Relaxed crystal structures

CuNbO4 (P21/m), relaxed in r2SCAN:
{"group": "P2_1/m", "cell": {"a": 3.978, "b": 6.502, "c": 5.725, "beta": 105.54}, "sites": [["Cu", "2a", 0, 0, 0], ["Nb", "2e", 0.0926, 0.25, 0.5731], ["O", "2e", 0.1788, 0.25, 0.9569], ["O", "2e", 0.5454, 0.25, 0.5842], ["O", "4f", 0.0758, 0.5456, 0.7076]]}

CuNbO4 (C2/m), relaxed in r2SCAN:
{"group": "I2/m", "cell": {"a": 6.179, "b": 3.194, "c": 7.181, "beta": 87.29}, "sites": [["Nb", "2a", 0, 0, 0], ["Cu", "2c", 0, 0, 0.5], ["O", "4i", 0.2076, 0.5, 0.9614], ["O", "4i", 0.0476, 0, 0.2547]]}

CuNbO4 (Imma), relaxed in r2SCAN:
{"group": "Imma", "cell": {"a": 5.5, "b": 11.862, "c": 4.828}, "sites": [["Cu", "4c", 0.25, 0.25, 0.25], ["Nb", "4a", 0, 0, 0], ["O", "8g", 0.25, 0.5545, 0.25], ["O", "8h", 0, 0.1502, 0.2201]]}

CuNbO4 (P21/c), relaxed in r2SCAN:
{"group": "P2_1/a", "cell": {"a": 9.611, "b": 8.148, "c": 3.922, "beta": 85.33}, "sites": [["Nb", "4e", 0.1776, 0.0147, 0.0298], ["Cu", "4e", 0.0448, 0.3463, 0.0139], ["O", "4e", 0.1816, 0.0014, 0.4836], ["O", "4e", 0.9935, 0.1384, 0.9832], ["O", "4e", 0.2179, 0.271, 0.0331], ["O", "4e", 0.1125, 0.5467, 0.091]]}

CuNbO4 (I4/mcm), relaxed in r2SCAN:
{"group": "I4/mcm", "cell": {"a": 4.917, "c": 9.537}, "sites": [["Nb", "4a", 0, 0, 0.25], ["Cu", "4d", 0, 0.5, 0], ["O", "16l", 0.1853, 0.6853, 0.1357]]}

CuNbO4 (Pbcm), relaxed in r2SCAN:
{"group": "Pbcm", "cell": {"a": 3.934, "b": 11.007, "c": 6.539}, "sites": [["Cu", "4a", 0, 0, 0], ["Nb", "4d", 0.2397, 0.2154, 0.25], ["O", "4d", 0.189, 0.0227, 0.25], ["O", "4d", 0.6989, 0.2085, 0.25], ["O", "8e", 0.2006, 0.1449, 0.5452]]}

CuNbO4 (P21/c), relaxed in r2SCAN:
{"group": "P2_1/c", "cell": {"a": 5.803, "b": 4.825, "c": 5.577, "beta": 121.69}, "sites": [["Nb", "2a", 0, 0, 0], ["Cu", "2b", 0.5, 0, 0], ["O", "4e", 0.1454, 0.3145, 0.2905], ["O", "4e", 0.648, 0.3211, 0.3192]]}

CuNbO4 (C2/m), relaxed in r2SCAN:
{"group": "C2/m", "cell": {"a": 12.248, "b": 3.864, "c": 6.562, "beta": 107.97}, "sites": [["Cu", "4i", 0.204, 0, 0.3229], ["Nb", "4i", 0.1048, 0, 0.7329], ["O", "4i", 0.1401, 0, 0.0173], ["O", "4i", 0.2628, 0, 0.6438], ["O", "4i", 0.0551, 0, 0.3657], ["O", "4i", 0.3613, 0, 0.2998]]}

CuNbO4 (P-1), relaxed in r2SCAN:
{"group": "P-1", "cell": {"a": 4.777, "b": 5.833, "c": 4.993, "alpha": 97.25, "beta": 94.2, "gamma": 79.58}, "sites": [["Cu", "2i", 0.4843, 0.6429, 0.2454], ["Nb", "2i", 0.0328, 0.1688, 0.2618], ["O", "2i", 0.2717, 0.357, 0.4607], ["O", "2i", 0.2233, 0.8721, 0.4187], ["O", "2i", 0.7294, 0.3978, 0.0754], ["O", "2i", 0.7837, 0.9174, 0.0498]]}

CuNbO4 (P21/m), relaxed in r2SCAN:
{"group": "P2_1/m", "cell": {"a": 6.032, "b": 6.501, "c": 3.978, "beta": 66.11}, "sites": [["Cu", "2a", 0, 0, 0], ["Nb", "2e", 0.4268, 0.25, 0.4804], ["O", "2e", 0.043, 0.25, 0.778], ["O", "2e", 0.4159, 0.25, 0.0386], ["O", "4f", 0.2923, 0.5456, 0.6317]]}

CuNbO4 (P21/m), relaxed in r2SCAN:
{"group": "P2_1/m", "cell": {"a": 3.93, "b": 6.628, "c": 5.982, "beta": 102.06}, "sites": [["Cu", "2a", 0, 0, 0], ["Nb", "2e", 0.0715, 0.25, 0.5656], ["O", "2e", 0.1331, 0.25, 0.9222], ["O", "2e", 0.5416, 0.25, 0.583], ["O", "4f", 0.0444, 0.5495, 0.6948]]}
